Relaxed crystal structures

Rb2MnBr4 (I4/mmm), relaxed in r2SCAN+U:
{"group": "I4/mmm", "cell": {"a": 5.371, "c": 16.986}, "sites": [["Rb", "4e", 0, 0, 0.3598], ["Mn", "2a", 0, 0, 0], ["Br", "4c", 0, 0.5, 0], ["Br", "4e", 0, 0, 0.1583]]}

MnTcBr6 (P312), relaxed in r2SCAN+U:
{"group": "P312", "cell": {"a": 6.621, "c": 6.505}, "sites": [["Tc", "1a", 0, 0, 0], ["Mn", "1c", "1/3", "2/3", 0], ["Br", "6l", 0.3045, 0.3151, 0.2269]]}

NaMnWBr6 (P312), relaxed in r2SCAN+U:
{"group": "P312", "cell": {"a": 6.817, "c": 6.52}, "sites": [["W", "1a", 0, 0, 0], ["Mn", "1c", "1/3", "2/3", 0], ["Na", "1f", "2/3", "1/3", 0.5], ["Br", "6l", 0.3054, 0.3255, 0.2312]]}

NaMnWBr6 (P312), relaxed in r2SCAN+U:
{"group": "P312", "cell": {"a": 6.8, "c": 6.126}, "sites": [["W", "1a", 0, 0, 0], ["Mn", "1d", "1/3", "2/3", 0.5], ["Na", "1e", "2/3", "1/3", 0], ["Br", "6l", 0.3126, 0.3212, 0.2512]]}

MnTcBr6 (P312), relaxed in r2SCAN+U:
{"group": "P312", "cell": {"a": 6.444, "c": 5.961}, "sites": [["Tc", "1a", 0, 0, 0], ["Mn", "1d", "1/3", "2/3", 0.5], ["Br", "6l", 0.3276, 0.3179, 0.2407]]}

NaMnWBr6 (P312), relaxed in r2SCAN+U:
{"group": "P312", "cell": {"a": 6.945, "c": 6.515}, "sites": [["W", "1a", 0, 0, 0], ["Mn", "1b", 0, 0, 0.5], ["Na", "1d", "1/3", "2/3", 0.5], ["Br", "6l", 0.308, 0.2982, 0.2419]]}

MnTcBr4Cl2 (C2), relaxed in r2SCAN+U:
{"group": "C2", "cell": {"a": 6.479, "b": 11.364, "c": 6.567, "beta": 107.83}, "sites": [["Tc", "2a", 0, 0, 0], ["Mn", "2a", 0, 0.6632, 0], ["Br", "4c", 0.2185, 0.8415, 0.2402], ["Br", "4c", 0.2346, 0.153, 0.2416], ["Cl", "4c", 0.7601, 0.0075, 0.2099]]}

MnTcI2Br4 (C2), relaxed in r2SCAN+U:
{"group": "C2", "cell": {"a": 6.671, "b": 12.123, "c": 6.834, "beta": 106.1}, "sites": [["Tc", "2a", 0, 0, 0], ["Mn", "2a", 0, 0.6606, 0], ["I", "4c", 0.2243, 0.8407, 0.2451], ["Br", "4c", 0.2301, 0.1462, 0.2248], ["Br", "4c", 0.7565, 0.0084, 0.2246]]}

MnTcI2Br4 (C2), relaxed in r2SCAN+U:
{"group": "C2", "cell": {"a": 6.879, "b": 11.706, "c": 6.956, "beta": 106.87}, "sites": [["Tc", "2a", 0, 0, 0], ["Mn", "2a", 0, 0.6697, 0], ["Br", "4c", 0.2023, 0.8426, 0.2253], ["I", "4c", 0.2312, 0.1586, 0.2493], ["Br", "4c", 0.7544, 0.0066, 0.2093]]}

MnTcI3Br3 (P3), relaxed in r2SCAN+U:
{"group": "P3", "cell": {"a": 6.93, "c": 6.773}, "sites": [["Tc", "1a", 0, 0, 0], ["Mn", "1b", "1/3", "2/3", -0.0183], ["I", "3d", 0.3197, 0.3177, 0.2318], ["Br", "3d", 0.031, 0.3145, 0.7775]]}

MnTcI2Br4 (C2), relaxed in r2SCAN+U:
{"group": "C2", "cell": {"a": 6.904, "b": 11.64, "c": 6.759, "beta": 87.41}, "sites": [["Tc", "2a", 0, 0, 0], ["Mn", "2a", 0, 0.6694, 0], ["Br", "4c", 0.1352, 0.8432, 0.215], ["Br", "4c", 0.1561, 0.1502, 0.2104], ["I", "4c", 0.6756, 1.003, 0.2489]]}

MnTcI2Br4 (P1), relaxed in r2SCAN+U:
{"group": "P1", "cell": {"a": 6.798, "b": 6.779, "c": 7.634, "alpha": 64.95, "beta": 114.95, "gamma": 119.17}, "sites": [["Tc", "1a", 0, 0, 0], ["Mn", "1a", 0.331, 0.6715, -0.0023], ["Br", "1a", 0.3665, 0.9079, 0.2223], ["Br", "1a", 0.9456, 0.7745, 0.777], ["I", "1a", 0.0815, 0.2388, 0.2492], ["I", "1a", 0.6054, 0.0815, 0.7494], ["Br", "1a", 0.7541, 0.6342, 0.2116], ["Br", "1a", 0.233, 0.3828, 0.7878]]}

MnTcI3Br3 (P1), relaxed in r2SCAN+U:
{"group": "P1", "cell": {"a": 6.797, "b": 7.03, "c": 6.857, "alpha": 90.78, "beta": 91.64, "gamma": 119.94}, "sites": [["Tc", "1a", 0, 0, 0], ["Mn", "1a", 0.6572, 0.3237, -0.0065], ["I", "1a", 1.011, 0.6899, 0.2251], ["I", "1a", 0.6764, 0.6752, 0.7624], ["I", "1a", 0.6978, 0.0119, 0.2407], ["Br", "1a", 0.3252, 0.3018, 0.2127], ["Br", "1a", 0.3055, 0.0185, 0.7769], ["Br", "1a", 0.9677, 0.2834, 0.7913]]}
